Relaxed point defects in Rb2Zn3Sn2S8 (C2)

Each is one defect in a periodic cell, named by the atoms that it adds and removes. Nearby atoms may have rearranged, and its site needn't be the most stable one. Unless it was free, the lattice is the bulk crystal's, which may come from another functional.

One interstitial Sn atom (Rb8S32Sn9Zn12, charge +3, atomic moments summing to 0.7 μB), loosely relaxed in r2SCAN:
61
Lattice="10.8058 0 0.0091 5.3931 0 10.8135 2.6966 -12.4413 5.4067" pbc="T T T"
S 9.566 -1.44 1.144
S 3.901 -1.234 1.329
Sn 5.235 -2.777 2.584
Sn 8.089 -0.017 2.678
Sn 10.941 -2.776 2.765
S 4.005 -8.339 4.006
S 9.421 -8.292 3.976
Rb 6.718 -6.215 4.042
Rb 12.148 -6.248 4.029
S 3.969 -4.155 4.044
S 9.408 -4.115 4.011
S 12.273 -1.232 4.02
S 6.609 -1.441 4.205
Sn 10.867 -9.688 5.237
Sn 5.403 -9.758 5.347
Zn 13.494 -2.714 5.424
Zn 8.184 -2.823 5.515
Zn 10.913 -0.125 5.526
S 9.251 -11.032 6.612
S 6.726 -8.304 6.74
Rb 9.434 -6.251 6.731
Rb 4.027 -6.222 6.715
S 6.746 -4.166 6.74
S 12.143 -4.146 6.704
S 4.09 -11.208 6.796
S 12.127 -8.355 6.763
S 3.902 -1.269 6.8
S 9.354 -1.268 6.77
Zn 13.636 -9.655 7.968
Sn 5.382 -2.693 8.076
Sn 10.787 -2.729 8.08
Zn 7.934 -9.656 8.189
S 6.671 -11.207 9.354
S 9.441 -8.356 9.398
S 14.842 -8.305 9.421
Rb 12.136 -6.251 9.431
Rb 6.736 -6.221 9.437
S 14.823 -4.162 9.424
S 6.859 -1.27 9.355
S 12.215 -1.268 9.395
S 9.426 -4.143 9.456
S 12.321 -11.03 9.552
Zn 10.657 -0.124 10.641
Zn 13.383 -2.822 10.653
Zn 8.075 -2.715 10.739
Sn 16.165 -9.756 10.814
Zn 7.931 -12.351 10.902
Sn 10.701 -9.689 10.925
S 6.756 -8.337 12.147
Rb 9.421 -6.248 12.133
Rb 14.85 -6.216 12.12
S 6.792 -4.155 12.11
S 9.447 -11.242 12.25
S 12.147 -8.292 12.186
S 12.16 -4.118 12.153
S 14.882 -11.187 12.276
Zn 8.077 -9.743 13.483
Zn 13.48 -9.747 13.489
S 12.08 -11.19 14.7
S 17.511 -11.241 14.724
Zn 8.221 -12.349 16.06

One interstitial Sn atom (Rb8S32Sn9Zn12, charge +1, atomic moments summing to 0.7 μB), loosely relaxed in r2SCAN:
61
Lattice="10.8058 0 0.0091 5.3931 0 10.8135 2.6966 -12.4413 5.4067" pbc="T T T"
S 9.852 -1.531 0.957
S 3.952 -1.24 1.367
Sn 7.869 -0.416 2.374
Sn 11.017 -2.766 2.707
Sn 5.295 -2.715 2.73
S 3.989 -8.282 4.013
S 9.434 -8.265 3.952
Rb 6.746 -6.194 4.05
Rb 12.132 -6.234 4.043
S 9.436 -4.048 3.991
S 12.352 -1.284 4.029
S 3.974 -4.189 4.072
S 6.508 -1.447 4.486
Sn 5.42 -9.709 5.317
Sn 10.827 -9.664 5.29
Zn 10.839 -0.096 5.332
Zn 8.173 -2.805 5.544
Zn 13.515 -2.754 5.465
S 4.146 -11.2 6.724
S 9.198 -10.874 6.662
S 6.681 -8.241 6.742
Rb 9.441 -6.257 6.739
Rb 4.005 -6.248 6.729
S 12.134 -4.158 6.744
S 9.409 -1.255 6.749
S 12.147 -8.335 6.77
S 6.778 -4.224 6.777
S 3.84 -1.306 6.903
Zn 13.543 -9.804 7.955
Sn 5.407 -2.725 8.081
Sn 10.821 -2.681 8.109
Zn 7.937 -9.551 8.234
S 12.204 -11.387 9.148
S 6.961 -1.314 9.285
S 6.692 -11.167 9.393
S 14.757 -8.381 9.384
S 9.352 -8.21 9.439
S 14.818 -4.211 9.398
Rb 12.118 -6.282 9.466
Rb 6.7 -6.23 9.463
S 9.478 -4.138 9.461
S 12.225 -1.244 9.478
Zn 13.479 -2.803 10.693
Zn 10.687 -0.014 10.72
Sn 10.749 -9.766 10.835
Sn 16.12 -9.754 10.806
Zn 8.133 -2.726 10.765
Zn 7.863 -12.297 11.05
Rb 9.475 -6.259 12.148
Rb 14.83 -6.198 12.114
S 6.888 -4.221 12.124
S 14.782 -11.194 12.194
S 6.669 -8.297 12.153
S 12.154 -8.214 12.225
S 12.188 -4.052 12.211
S 9.344 -11.189 12.374
Zn 13.459 -9.687 13.447
Zn 8.025 -9.677 13.492
S 12.101 -11.157 14.693
S 17.495 -11.187 14.755
Zn 8.325 -12.324 15.948

S in place of one Rb atom (Rb7S33Sn8Zn12, charge +1), relaxed in r2SCAN:
60
Lattice="10.8058 0 0.0091 5.3931 0 10.8135 2.6966 -12.4413 5.4067" pbc="T T T"
S 3.977 -1.223 1.369
S 9.349 -1.155 1.384
Sn 5.398 -2.644 2.719
Sn 10.787 -2.573 2.701
Rb 11.994 -5.859 3.884
S 9.447 -8.246 4.037
S 4.021 -4.095 4.048
S 9.362 -4.002 4.034
S 6.833 -1.181 4.016
S 12.256 -1.23 4.08
S 4.012 -8.546 4.229
Rb 6.579 -6.141 4.255
Sn 10.687 -9.859 5.253
Zn 2.722 -2.705 5.426
Zn 8.087 -2.59 5.429
Zn 5.406 -0.025 5.42
Zn 10.854 -0.024 5.481
Sn 5.613 -9.946 5.644
S 3.031 -7.55 5.757
Rb 9.452 -6.092 6.733
S 6.784 -4.027 6.736
S 9.508 -11.185 6.843
S 12.329 -8.559 6.788
S 12.177 -4.105 6.759
S 3.948 -1.215 6.769
S 9.38 -1.189 6.82
S 4.097 -11.293 6.904
S 6.84 -8.336 6.853
Sn 10.813 -2.653 8.104
Sn 5.371 -2.649 8.094
Zn 8.192 -9.724 8.181
Zn 13.7 -9.924 8.352
S 9.624 -8.282 9.35
Rb 6.601 -6.146 9.321
S 6.789 -11.128 9.428
Rb 12.314 -6.142 9.361
S 6.823 -1.192 9.402
S 12.263 -1.237 9.432
S 12.153 -11.21 9.472
S 14.858 -8.318 9.5
S 9.425 -4.084 9.456
S 14.822 -4.048 9.495
Zn 13.511 -2.654 10.838
Zn 8.101 -2.629 10.763
Zn 10.847 -0.082 10.827
Zn 5.413 -0.039 10.809
Sn 5.421 -9.737 10.85
Sn 10.833 -9.73 10.852
Rb 9.422 -6.093 12.066
S 6.715 -3.998 12.087
S 6.786 -8.244 12.184
Rb 14.775 -6.144 12.171
S 12.16 -4.075 12.161
S 9.474 -11.158 12.255
S 14.875 -11.127 12.3
S 12.034 -8.265 12.346
Zn 7.946 -9.835 13.354
Zn 13.48 -9.691 13.52
S 12.196 -11.202 14.815
S 17.543 -11.218 14.768

S in place of one Rb atom (Rb7S33Sn8Zn12, charge -1), relaxed in r2SCAN:
60
Lattice="10.8058 0 0.0091 5.3931 0 10.8135 2.6966 -12.4413 5.4067" pbc="T T T"
S 3.961 -1.217 1.344
S 9.393 -1.207 1.384
Sn 5.385 -2.646 2.676
Sn 10.821 -2.646 2.706
S 4.092 -8.367 3.765
S 9.474 -8.276 4.015
S 4.037 -4.076 4.044
S 6.853 -1.237 3.984
Rb 12.262 -6.156 4.07
S 9.434 -4.085 4.058
S 12.239 -1.241 4.072
Rb 6.584 -6.178 4.187
Sn 10.839 -9.774 5.32
Zn 8.063 -12.356 5.404
Sn 5.308 -9.611 5.42
Zn 2.711 -2.706 5.425
Zn 8.101 -2.651 5.402
Zn 5.424 -0.025 5.352
Zn 10.819 -0.022 5.475
S 13.808 -7.259 6.634
Rb 9.467 -6.159 6.747
S 6.786 -4.068 6.728
S 3.985 -1.228 6.746
S 4.039 -11.143 6.794
S 9.504 -11.145 6.814
S 6.792 -8.291 6.774
S 12.161 -4.058 6.798
S 9.343 -1.215 6.802
S 12.155 -8.359 7.047
Zn 8.099 -9.729 8.086
Sn 5.393 -2.663 8.085
Sn 10.788 -2.629 8.125
Zn 13.611 -9.868 8.298
Rb 6.566 -6.219 9.298
S 6.758 -11.188 9.375
S 12.141 -11.244 9.439
S 9.487 -8.318 9.401
Rb 12.336 -6.115 9.403
S 6.831 -1.232 9.423
S 14.899 -8.401 9.531
S 9.415 -4.103 9.463
S 14.842 -4.035 9.515
S 12.193 -1.21 9.491
Sn 10.821 -9.753 10.813
Zn 8.091 -2.672 10.789
Zn 13.495 -2.642 10.836
Zn 5.404 -0.002 10.783
Sn 5.428 -9.818 10.875
S 12.197 -8.291 12.142
Rb 9.462 -6.184 12.057
S 6.769 -4.094 12.145
S 9.495 -11.233 12.182
S 6.793 -8.323 12.162
Rb 14.871 -6.211 12.198
S 12.18 -4.096 12.165
S 14.858 -11.205 12.318
Zn 8.127 -9.803 13.4
Zn 13.47 -9.72 13.535
S 17.57 -11.206 14.729
S 12.089 -11.088 14.837

S in place of one Rb atom (Rb7S33Sn8Zn12, charge -3), loosely relaxed in r2SCAN:
60
Lattice="10.8058 0 0.0091 5.3931 0 10.8135 2.6966 -12.4413 5.4067" pbc="T T T"
S 3.869 -1.295 1.316
S 9.39 -1.209 1.42
Sn 10.795 -2.69 2.706
Sn 5.354 -2.64 2.657
S 4.078 -8.424 3.851
S 9.397 -8.298 3.996
S 4.043 -4.075 4.034
S 6.827 -1.259 3.997
S 9.425 -4.123 4.085
S 12.215 -1.294 4.077
Rb 12.362 -6.233 4.158
Rb 6.481 -6.24 4.333
Sn 5.356 -9.711 5.409
Zn 13.503 -2.758 5.447
Zn 8.085 -2.664 5.386
Zn 5.413 -0.036 5.374
Sn 10.884 -9.656 5.654
Rb 9.57 -6.31 6.714
S 3.963 -1.261 6.747
S 9.319 -1.186 6.733
S 9.358 -11.379 6.825
S 4.055 -11.169 6.825
S 6.835 -8.437 6.799
S 12.926 -7.823 6.796
S 3.699 -6.425 6.812
S 12.156 -4.079 6.83
S 6.799 -4.048 6.756
Zn 8.12 -9.907 8.063
Zn 13.641 -9.59 8.116
Sn 5.36 -2.673 8.11
Sn 10.724 -2.643 8.077
Rb 6.468 -6.253 9.181
S 12.212 -11.098 9.316
S 9.455 -8.362 9.334
S 6.703 -11.241 9.426
Rb 12.413 -6.128 9.394
S 9.375 -4.151 9.426
S 6.798 -1.261 9.46
S 12.129 -1.248 9.462
S 14.949 -8.372 9.618
S 14.838 -3.983 9.61
Zn 13.489 -12.4 10.792
Sn 10.813 -9.75 10.757
Zn 8.036 -2.759 10.777
Sn 16.235 -9.835 10.938
Zn 13.45 -2.596 10.86
Rb 9.457 -6.237 12.04
S 12.134 -8.298 12.137
S 9.481 -11.213 12.157
S 6.828 -8.357 12.2
S 6.739 -4.173 12.168
S 12.162 -4.098 12.174
S 14.812 -11.228 12.309
Rb 14.846 -6.267 12.27
Zn 8.07 -9.871 13.532
Zn 13.476 -9.694 13.565
S 12.053 -11.155 14.76
S 17.47 -11.218 14.786
Zn 13.372 -12.417 16.187
Zn 18.855 -12.38 16.192

S in place of one Rb atom (Rb7S33Sn8Zn12, charge +2, atomic moments summing to 0.7 μB), relaxed in r2SCAN:
60
Lattice="10.8058 0 0.0091 5.3931 0 10.8135 2.6966 -12.4413 5.4067" pbc="T T T"
S 3.984 -1.206 1.367
S 9.344 -1.149 1.386
Sn 5.398 -2.615 2.723
Sn 10.782 -2.547 2.708
Rb 11.978 -5.908 3.859
S 9.443 -8.251 4.035
S 9.36 -4.004 4.032
S 6.833 -1.176 4.029
S 4.02 -4.088 4.052
S 12.255 -1.223 4.085
S 4.006 -8.55 4.234
Rb 6.576 -6.19 4.258
Sn 10.683 -9.864 5.25
Zn 2.721 -2.685 5.426
Zn 8.093 -2.575 5.428
Sn 5.612 -9.947 5.64
S 3.034 -7.546 5.762
Rb 9.47 -6.153 6.738
S 6.793 -4.022 6.748
S 12.326 -8.563 6.778
S 6.842 -8.34 6.848
S 12.195 -4.101 6.773
S 3.954 -1.207 6.763
S 9.384 -1.186 6.812
S 4.099 -11.295 6.904
S 9.521 -11.187 6.857
Sn 5.384 -2.604 8.098
Sn 10.819 -2.625 8.106
Zn 8.188 -9.728 8.178
Zn 13.692 -9.926 8.343
Rb 6.598 -6.206 9.308
S 6.779 -11.138 9.412
S 9.619 -8.288 9.351
Rb 12.318 -6.193 9.362
S 6.833 -1.172 9.403
S 12.262 -1.225 9.443
S 12.143 -11.214 9.46
S 14.856 -8.33 9.497
S 9.414 -4.067 9.455
S 14.847 -4.033 9.52
Zn 8.106 -12.424 10.827
Sn 5.422 -9.75 10.845
Zn 8.104 -2.592 10.767
Zn 13.505 -2.631 10.846
Zn 5.412 -0.016 10.811
Zn 10.848 -0.035 10.828
Zn 13.549 -12.429 10.886
Sn 10.831 -9.737 10.85
Rb 9.421 -6.143 12.065
S 6.699 -3.985 12.065
S 6.781 -8.25 12.177
Rb 14.763 -6.21 12.174
S 12.161 -4.068 12.163
S 9.482 -11.159 12.268
S 14.885 -11.134 12.307
S 12.036 -8.276 12.346
Zn 7.943 -9.836 13.353
Zn 13.48 -9.703 13.523
S 12.18 -11.207 14.805
S 17.54 -11.223 14.764

S in place of one Rb atom (Rb7S33Sn8Zn12, charge -2, atomic moments summing to 0.7 μB), relaxed in r2SCAN:
60
Lattice="10.8058 0 0.0091 5.3931 0 10.8135 2.6966 -12.4413 5.4067" pbc="T T T"
S 3.917 -1.261 1.332
S 9.395 -1.222 1.395
Sn 10.807 -2.68 2.705
Sn 5.362 -2.647 2.682
S 4.023 -8.417 3.893
S 9.418 -8.302 3.987
S 4.031 -4.091 4.043
S 6.839 -1.25 3.993
S 9.426 -4.113 4.071
S 12.226 -1.276 4.069
Rb 12.291 -6.229 4.16
Rb 6.523 -6.231 4.256
Sn 5.357 -9.693 5.422
Zn 8.091 -2.666 5.39
Zn 13.498 -2.742 5.441
Zn 5.418 -0.032 5.365
Sn 10.901 -9.702 5.474
Rb 9.509 -6.246 6.719
S 6.789 -4.07 6.738
S 3.975 -1.258 6.739
S 9.332 -1.194 6.747
S 9.435 -11.28 6.804
S 4.029 -11.145 6.822
S 6.83 -8.384 6.79
S 3.474 -6.679 6.751
S 12.142 -4.072 6.818
S 12.653 -7.906 6.976
Zn 8.137 -9.84 8.063
Sn 5.378 -2.673 8.098
Sn 10.742 -2.633 8.091
Zn 13.628 -9.667 8.204
Rb 6.534 -6.248 9.244
S 12.189 -11.14 9.349
S 9.507 -8.338 9.328
S 6.737 -11.212 9.402
S 9.388 -4.126 9.445
S 6.815 -1.254 9.447
Rb 12.329 -6.063 9.49
S 12.163 -1.251 9.473
S 14.935 -8.362 9.607
S 14.844 -4.027 9.553
Zn 13.504 -12.416 10.81
Sn 10.821 -9.748 10.774
Zn 8.06 -2.721 10.794
Zn 13.477 -2.639 10.85
Sn 5.441 -9.825 10.907
Rb 9.442 -6.228 12.072
S 9.499 -11.221 12.159
S 6.833 -8.349 12.187
S 12.139 -8.299 12.166
Rb 14.865 -6.248 12.244
S 6.755 -4.15 12.162
S 12.168 -4.101 12.192
S 14.837 -11.222 12.302
Zn 8.101 -9.868 13.48
Zn 13.479 -9.719 13.545
S 17.503 -11.251 14.727
S 12.071 -11.144 14.789
Zn 13.426 -12.403 16.2
Zn 18.873 -12.405 16.188

S in place of one Zn atom (Rb8S33Sn8Zn11, charge +2), relaxed in r2SCAN:
60
Lattice="10.8058 0 0.0091 5.3931 0 10.8135 2.6966 -12.4413 5.4067" pbc="T T T"
S 9.349 -1.225 1.277
S 4.12 -1.109 1.638
Sn 10.739 -2.472 2.737
Sn 5.47 -2.72 2.795
S 4.046 -8.363 4.037
S 9.42 -8.328 4.04
S 3.957 -4.158 4.038
S 9.532 -4.124 3.96
Rb 6.733 -6.269 4.062
Rb 12.163 -6.304 4.084
S 6.896 -1.309 4.114
S 12.248 -1.214 4.072
Sn 5.4 -9.812 5.405
Sn 10.798 -9.759 5.407
Zn 8.156 -2.757 5.423
Zn 13.441 -2.751 5.397
Zn 5.397 -0.026 5.404
Zn 8.137 -12.36 5.503
Rb 4.059 -6.269 6.744
Rb 9.435 -6.31 6.734
S 3.896 -1.304 6.699
S 9.341 -1.208 6.747
S 4.038 -11.249 6.799
S 6.746 -8.357 6.772
S 12.179 -8.33 6.773
S 6.84 -4.166 6.776
S 9.522 -11.162 6.899
S 12.054 -4.12 6.866
Sn 5.32 -2.729 8.003
Zn 13.501 -9.786 8.096
Zn 8.104 -9.735 8.124
Sn 10.853 -2.458 8.08
S 6.674 -1.124 9.178
S 6.753 -11.197 9.383
S 12.112 -11.21 9.362
S 14.843 -8.377 9.432
Rb 6.714 -6.34 9.427
S 9.449 -8.304 9.45
Rb 12.196 -6.321 9.472
S 14.872 -4.153 9.5
S 12.244 -1.221 9.545
S 9.191 -3.847 9.692
Zn 13.495 -12.352 10.816
Sn 5.399 -9.796 10.816
Sn 10.786 -9.795 10.808
Zn 13.494 -2.766 10.818
S 8.066 -2.538 10.82
S 6.953 -3.875 11.958
S 12.114 -4.156 12.127
S 9.433 -11.197 12.243
S 12.148 -8.377 12.201
S 6.735 -8.303 12.173
Rb 9.469 -6.337 12.195
Rb 14.795 -6.319 12.158
S 14.878 -11.21 12.271
Zn 13.489 -9.787 13.536
Zn 8.078 -9.734 13.497
S 17.469 -11.164 14.732
S 12.146 -11.25 14.82
Zn 8.043 -12.363 16.122

S in place of one Zn atom (Rb8S33Sn8Zn11, charge +1, atomic moments summing to 0.7 μB), loosely relaxed in r2SCAN:
60
Lattice="10.8058 0 0.0091 5.3931 0 10.8135 2.6966 -12.4413 5.4067" pbc="T T T"
S 9.439 -1.33 1.362
S 4.036 -1.084 1.56
Sn 5.436 -2.645 2.743
Sn 10.781 -2.807 2.76
S 9.451 -8.382 4.049
S 4.052 -8.34 4.043
Rb 6.731 -6.239 4.04
S 12.198 -1.299 4.018
S 9.344 -4.162 4.145
S 4.057 -4.118 4.076
S 6.877 -1.253 4.092
Rb 12.144 -6.301 4.168
Zn 2.686 -2.706 5.338
Sn 5.422 -9.769 5.412
Sn 10.834 -9.795 5.419
Zn 8.098 -2.706 5.445
Zn 8.114 -12.39 5.505
Zn 13.483 -12.373 5.525
Rb 4.055 -6.27 6.745
Rb 9.437 -6.279 6.742
S 3.917 -1.226 6.718
S 9.373 -1.168 6.727
S 6.763 -8.315 6.788
S 12.175 -8.331 6.792
S 6.76 -4.152 6.765
S 12.161 -4.093 6.806
S 4.109 -11.198 6.865
S 9.521 -11.169 6.893
Sn 5.274 -2.737 7.979
Sn 10.928 -2.442 8.003
Zn 8.125 -9.719 8.117
Zn 13.524 -9.735 8.124
S 6.878 -1.216 9.192
S 12.121 -11.168 9.344
S 9.247 -3.829 9.308
S 6.747 -11.179 9.359
S 9.438 -8.282 9.469
S 14.857 -8.326 9.458
Rb 12.178 -6.267 9.483
Rb 6.707 -6.22 9.538
S 14.839 -4.118 9.484
S 12.263 -1.182 9.523
S 7.967 -2.595 10.33
Zn 13.505 -12.399 10.733
Zn 8.105 -12.421 10.782
Sn 5.407 -9.784 10.816
Sn 10.799 -9.768 10.807
Zn 13.504 -2.706 10.83
S 12.086 -4.101 12.091
S 9.449 -11.184 12.233
S 14.857 -11.214 12.222
S 12.14 -8.353 12.21
S 6.741 -8.348 12.208
Rb 14.762 -6.301 12.226
Rb 9.399 -6.201 12.193
S 6.6 -4.423 12.38
Zn 13.498 -9.789 13.518
Zn 8.105 -9.744 13.515
S 12.145 -11.219 14.825
S 17.583 -11.227 14.806

S in place of one Sn atom (Rb8S33Sn7Zn12, charge +2), relaxed in r2SCAN:
60
Lattice="10.8058 0 0.0091 5.3931 0 10.8135 2.6966 -12.4413 5.4067" pbc="T T T"
S 4 -1.209 1.396
S 9.568 -1.348 1.588
Sn 5.401 -2.683 2.704
S 10.802 -2.585 2.712
S 9.643 -3.761 3.84
S 12.039 -1.344 3.839
S 4.038 -8.374 4.036
S 9.442 -8.341 4.027
S 3.976 -4.151 3.988
S 6.801 -1.21 4.016
Rb 6.721 -6.305 4.073
Rb 12.153 -6.282 4.062
Zn 2.772 -12.369 5.418
Zn 8.145 -12.413 5.422
Sn 5.429 -9.795 5.403
Sn 10.797 -9.777 5.418
Zn 2.678 -2.789 5.368
Zn 8.013 -2.481 5.506
S 6.808 -4.084 6.694
S 12.098 -4.132 6.723
S 3.904 -1.296 6.695
S 6.779 -8.351 6.78
S 12.159 -8.324 6.775
Rb 4.045 -6.253 6.751
Rb 9.443 -6.28 6.794
S 9.415 -1.214 6.831
S 4.091 -11.183 6.869
S 9.517 -11.225 6.865
Zn 8.099 -9.796 8.111
Zn 13.502 -9.729 8.118
Sn 5.368 -2.669 8.057
Sn 10.827 -2.67 8.163
S 6.68 -11.223 9.358
S 12.106 -11.183 9.354
S 9.418 -8.353 9.442
Rb 6.755 -6.28 9.429
S 6.778 -1.217 9.395
S 14.844 -8.321 9.456
Rb 12.152 -6.253 9.472
S 9.388 -4.083 9.53
S 14.905 -4.128 9.513
S 12.288 -1.296 9.527
Zn 8.19 -2.476 10.712
Zn 8.049 -12.413 10.802
Zn 13.427 -12.377 10.803
Sn 5.396 -9.778 10.804
Sn 10.769 -9.797 10.821
Zn 13.512 -2.79 10.854
S 9.441 -11.231 12.245
S 14.875 -11.246 12.211
S 12.157 -8.372 12.187
S 6.753 -8.342 12.194
Rb 9.476 -6.305 12.151
Rb 14.848 -6.282 12.171
S 12.219 -4.152 12.237
S 6.545 -3.761 12.39
Zn 8.084 -9.795 13.526
Zn 13.504 -9.794 13.508
S 12.149 -11.23 14.792
S 17.52 -11.246 14.835

Rb in place of one S atom (Rb9S31Sn8Zn12, charge +1), loosely relaxed in r2SCAN:
60
Lattice="10.8058 0 0.0091 5.3931 0 10.8135 2.6966 -12.4413 5.4067" pbc="T T T"
S 9.238 -1.358 1.263
S 4.01 -1.318 1.318
Sn 5.485 -2.685 2.665
Sn 10.731 -2.679 2.82
S 9.439 -8.338 4.028
Rb 6.661 -6.293 4.017
Rb 12.088 -6.162 4.029
S 9.22 -4.32 3.985
S 3.964 -4.064 4.007
S 6.857 -1.267 4.036
Rb 2.252 -0.683 3.963
S 4.031 -8.354 4.053
Zn 8.057 -2.851 5.307
Sn 5.372 -9.831 5.4
Sn 10.806 -9.793 5.374
Zn 5.538 -0.004 5.468
Zn 3.214 -3.095 5.917
S 6.722 -8.356 6.747
Rb 4.033 -6.381 6.749
Rb 9.407 -6.214 6.697
S 6.687 -4.152 6.734
S 12.124 -4.093 6.659
S 9.301 -1.369 6.705
S 3.973 -11.219 6.837
S 9.475 -11.189 6.837
S 12.124 -8.336 6.775
S 4.07 -1.226 6.852
Zn 8.189 -9.65 8.011
Zn 13.455 -9.735 8.106
Sn 10.777 -2.668 8.118
Sn 5.509 -2.684 8.218
S 14.769 -4.143 9.343
S 12.057 -11.174 9.386
S 9.451 -8.224 9.413
Rb 6.719 -6.248 9.435
Rb 12.132 -6.212 9.426
S 9.402 -4.141 9.406
S 12.209 -1.237 9.381
S 6.974 -10.976 9.523
S 14.82 -8.349 9.45
S 6.877 -1.232 9.518
Zn 13.455 -2.741 10.724
Sn 10.73 -9.681 10.806
Zn 16.088 -0.106 10.843
Zn 10.826 -0.002 10.807
Sn 16.218 -9.679 10.865
Zn 8.035 -2.814 10.854
Zn 13.052 -12.048 11.211
S 6.667 -4.224 12.049
Rb 14.82 -6.178 12.115
S 12.102 -4.171 12.077
S 14.886 -11.219 12.245
S 6.743 -8.289 12.25
S 12.171 -8.33 12.173
Rb 9.387 -6.193 12.152
S 9.521 -11.147 12.293
Zn 8.08 -9.749 13.546
Zn 13.48 -9.728 13.565
S 12.136 -11.222 14.788
S 17.532 -11.212 14.771

Rb in place of one S atom (Rb9S31Sn8Zn12, charge +3), loosely relaxed in r2SCAN:
60
Lattice="10.8058 0 0.0091 5.3931 0 10.8135 2.6966 -12.4413 5.4067" pbc="T T T"
S 4.07 -1.28 1.327
S 9.277 -1.043 1.32
Sn 9.976 -3.259 1.732
Sn 5.548 -2.609 2.684
Rb 12.409 -1.204 3.578
S 4.034 -8.293 4.049
S 4.079 -4.072 3.97
S 9.568 -4.054 3.976
S 9.424 -8.327 4.088
Rb 6.779 -6.225 4.072
Rb 12.161 -6.214 4.062
S 6.89 -1.199 4.06
Zn 8.081 -2.747 5.303
Zn 8.089 -12.329 5.384
Sn 10.813 -9.767 5.425
Sn 5.389 -9.738 5.409
Zn 3.299 -3.072 5.848
S 9.366 -1.358 6.701
S 4.022 -11.154 6.84
S 9.474 -11.199 6.847
S 6.762 -8.342 6.797
S 12.134 -8.314 6.812
Rb 4.073 -6.375 6.797
Rb 9.454 -6.231 6.753
S 6.737 -4.104 6.77
S 12.274 -4.11 6.752
S 4.062 -1.238 6.887
Zn 8.088 -9.775 8.094
Zn 13.466 -9.716 8.127
Sn 10.834 -2.659 8.093
Sn 5.563 -2.605 8.237
S 12.154 -1.024 9.246
S 6.735 -11.267 9.401
S 12.096 -11.168 9.415
S 14.854 -8.353 9.446
S 9.387 -8.307 9.416
Rb 6.76 -6.219 9.494
Rb 12.177 -6.235 9.485
S 9.513 -4.114 9.474
S 6.948 -1.163 9.52
S 14.879 -3.942 9.747
Zn 13.327 -2.325 10.613
Sn 5.44 -9.771 10.788
Sn 10.704 -9.718 10.812
Zn 8.156 -2.703 10.784
Zn 8.157 -12.412 10.859
Zn 13.103 -11.975 11.26
S 12.434 -3.967 12.104
S 6.784 -8.337 12.165
S 12.111 -8.342 12.204
Rb 14.818 -6.602 12.193
Rb 9.457 -6.235 12.159
S 6.815 -4.016 12.249
S 9.483 -11.178 12.288
S 14.912 -11.169 12.292
Zn 8.105 -9.725 13.54
Zn 13.47 -9.721 13.597
S 12.075 -11.177 14.782
S 17.521 -11.165 14.763
Zn 8.1 -12.356 16.168

Rb in place of one S atom (Rb9S31Sn8Zn12, charge -1), loosely relaxed in r2SCAN:
60
Lattice="10.8058 0 0.0091 5.3931 0 10.8135 2.6966 -12.4413 5.4067" pbc="T T T"
S 9.309 -1.389 1.286
S 3.964 -1.311 1.363
Sn 5.47 -2.682 2.657
Sn 10.845 -2.709 2.821
S 9.309 -4.385 3.943
S 9.407 -8.332 3.971
Rb 6.683 -6.313 4.035
Rb 12.13 -6.192 4.022
S 3.972 -4.075 4.002
S 6.944 -1.386 4.021
S 4.059 -8.349 4.105
Rb 2.085 -0.39 4.132
Sn 10.832 -9.783 5.255
Zn 8.066 -3.006 5.276
Zn 8.099 -12.422 5.423
Sn 5.344 -9.808 5.523
Zn 3.203 -3.044 5.866
S 12.13 -4.043 6.645
S 9.571 -11.192 6.734
S 12.087 -8.312 6.697
Rb 4.019 -6.349 6.726
Rb 9.429 -6.227 6.682
S 6.662 -4.23 6.746
S 9.171 -1.523 6.711
S 6.781 -8.334 6.777
S 4.145 -1.213 6.778
S 3.868 -11.18 6.886
Zn 8.31 -9.669 7.965
Sn 10.769 -2.645 8.124
Zn 13.425 -9.607 8.166
Sn 5.514 -2.687 8.191
S 7.207 -11.1 9.294
S 14.786 -4.128 9.343
S 12.016 -11.14 9.405
S 9.495 -8.163 9.368
S 14.718 -8.155 9.358
Rb 12.133 -6.165 9.408
S 9.405 -4.149 9.401
Rb 6.694 -6.333 9.452
S 12.197 -1.314 9.49
S 6.875 -1.242 9.512
Zn 8.338 -12.408 10.749
Sn 10.717 -9.622 10.794
Zn 8.056 -2.811 10.846
Zn 13.484 -2.78 10.785
Zn 16.084 -0.082 10.826
Sn 16.217 -9.768 10.914
Zn 12.79 -12.054 11.343
S 6.687 -4.235 12.015
Rb 14.867 -6.271 12.084
Rb 9.428 -6.16 12.142
S 12.116 -4.2 12.118
S 12.115 -8.272 12.199
S 9.567 -11.136 12.271
S 6.917 -8.159 12.261
S 14.503 -11.441 12.546
Zn 8.121 -9.674 13.493
Zn 13.376 -9.753 13.577
S 17.596 -11.204 14.69
S 12.041 -11.209 14.897
